Relaxed crystal structures

Y3Os8B6 (Fmmm), relaxed in r2SCAN:
{"group": "Fmmm", "cell": {"a": 5.498, "b": 9.509, "c": 17.642}, "sites": [["Y", "4a", 0, 0, 0], ["Y", "8i", 0, 0, 0.179], ["Os", "8f", 0.25, 0.25, 0.25], ["Os", "8i", 0, 0, 0.4201], ["Os", "16j", 0.25, 0.25, 0.0899], ["B", "8h", 0, 0.318, 0], ["B", "16m", 0, 0.151, 0.3253]]}

Eu3Rh8B6 (Fmmm), relaxed in r2SCAN:
{"group": "Fmmm", "cell": {"a": 5.534, "b": 9.857, "c": 17.09}, "sites": [["Eu", "4a", 0, 0, 0], ["Eu", "8i", 0, 0, 0.1815], ["Rh", "8f", 0.25, 0.25, 0.25], ["Rh", "8i", 0, 0, 0.4131], ["Rh", "16j", 0.25, 0.25, 0.0848], ["B", "8h", 0, 0.3339, 0], ["B", "16m", 0, 0.1616, 0.3292]]}

Y3Rh8B6 (Fmmm), relaxed in r2SCAN:
{"group": "Fmmm", "cell": {"a": 5.452, "b": 9.596, "c": 17.286}, "sites": [["Y", "4a", 0, 0, 0], ["Y", "8i", 0, 0, 0.1809], ["Rh", "8f", 0.25, 0.25, 0.25], ["Rh", "8i", 0, 0, 0.4144], ["Rh", "16j", 0.25, 0.25, 0.086], ["B", "8h", 0, 0.3306, 0], ["B", "16m", 0, 0.1531, 0.3262]]}

Y3Ir8B6 (Fmmm), relaxed in r2SCAN:
{"group": "Fmmm", "cell": {"a": 5.501, "b": 9.675, "c": 17.329}, "sites": [["Y", "4a", 0, 0, 0], ["Y", "8i", 0, 0, 0.179], ["Ir", "8f", 0.25, 0.25, 0.25], ["Ir", "8i", 0, 0, 0.4138], ["Ir", "16j", 0.25, 0.25, 0.0858], ["B", "8h", 0, 0.3302, 0], ["B", "16m", 0, 0.1518, 0.3255]]}

Ca3Ir8B6 (Fmmm), relaxed in r2SCAN:
{"group": "Fmmm", "cell": {"a": 5.535, "b": 9.766, "c": 17.114}, "sites": [["Ca", "4a", 0, 0, 0], ["Ca", "8i", 0, 0, 0.1791], ["Ir", "8f", 0.25, 0.25, 0.25], ["Ir", "8i", 0, 0, 0.4139], ["Ir", "16j", 0.25, 0.25, 0.0848], ["B", "8h", 0, 0.3318, 0], ["B", "16m", 0, 0.1573, 0.3275]]}

Ti8Rh3B6 (Cmmm), relaxed in r2SCAN:
{"group": "Cmmm", "cell": {"a": 3.03, "b": 40.618, "c": 3.216}, "sites": [["Rh", "2a", 0, 0, 0], ["Rh", "4i", 0, 0.0741, 0], ["Ti", "4j", 0, 0.4627, 0.5], ["Ti", "4j", 0, 0.3878, 0.5], ["Ti", "4i", 0, 0.1542, 0], ["Ti", "4i", 0, 0.2823, 0], ["B", "4j", 0, 0.3264, 0.5], ["B", "4j", 0, 0.1959, 0.5], ["B", "4j", 0, 0.2392, 0.5]]}

Ti8Pt3B6 (Cmmm), relaxed in r2SCAN:
{"group": "Cmmm", "cell": {"a": 3.015, "b": 42.245, "c": 3.209}, "sites": [["Pt", "2a", 0, 0, 0], ["Pt", "4i", 0, 0.081, 0], ["Ti", "4j", 0, 0.4601, 0.5], ["Ti", "4j", 0, 0.3828, 0.5], ["Ti", "4i", 0, 0.1579, 0], ["Ti", "4i", 0, 0.2811, 0], ["B", "4j", 0, 0.3236, 0.5], ["B", "4j", 0, 0.198, 0.5], ["B", "4j", 0, 0.2396, 0.5]]}

Hf8Pt3B6 (Cmmm), relaxed in r2SCAN:
{"group": "Cmmm", "cell": {"a": 3.189, "b": 44.027, "c": 3.439}, "sites": [["Pt", "2a", 0, 0, 0], ["Pt", "4i", 0, 0.0762, 0], ["Hf", "4j", 0, 0.4625, 0.5], ["Hf", "4j", 0, 0.3872, 0.5], ["Hf", "4i", 0, 0.1572, 0], ["Hf", "4i", 0, 0.2811, 0], ["B", "4j", 0, 0.3228, 0.5], ["B", "4j", 0, 0.1982, 0.5], ["B", "4j", 0, 0.2397, 0.5]]}

Ti8Ir3B6 (Cmmm), relaxed in r2SCAN:
{"group": "Cmmm", "cell": {"a": 3.016, "b": 40.511, "c": 3.25}, "sites": [["Ir", "2a", 0, 0, 0], ["Ir", "4i", 0, 0.0748, 0], ["Ti", "4j", 0, 0.4625, 0.5], ["Ti", "4j", 0, 0.3876, 0.5], ["Ti", "4i", 0, 0.1543, 0], ["Ti", "4i", 0, 0.2823, 0], ["B", "4j", 0, 0.3266, 0.5], ["B", "4j", 0, 0.1958, 0.5], ["B", "4j", 0, 0.2392, 0.5]]}

Sc8Pt3B6 (Cmmm), relaxed in r2SCAN:
{"group": "Cmmm", "cell": {"a": 3.203, "b": 43.121, "c": 3.509}, "sites": [["Pt", "2a", 0, 0, 0], ["Pt", "4i", 0, 0.0726, 0], ["Sc", "4j", 0, 0.4638, 0.5], ["Sc", "4j", 0, 0.3919, 0.5], ["Sc", "4i", 0, 0.1562, 0], ["Sc", "4i", 0, 0.2817, 0], ["B", "4j", 0, 0.3232, 0.5], ["B", "4j", 0, 0.1974, 0.5], ["B", "4j", 0, 0.2395, 0.5]]}
